Relaxed structures: bilayer Cu2As4S3Cl2

The layers stand free in vacuum.

One layer alone (4 As, 2 Cl, 2 Cu and 3 S atoms), relaxed in r2SCAN+rVV10:
11
Lattice="6.1104 0 0 0 6.8616 0 0 0 25.92" pbc="T T F"
Cl 5.222 1.715 13.451
As 2.714 5.146 14.242
Cu 5.71 0.27 15.148
Cu 5.71 3.161 15.148
S 1.85 0.013 15.373
S 1.85 3.417 15.373
S 4.736 5.146 15.367
Cl 5.246 1.715 16.972
As 2.064 3.901 17.553
As 4.184 5.146 17.577
As 2.064 6.391 17.553
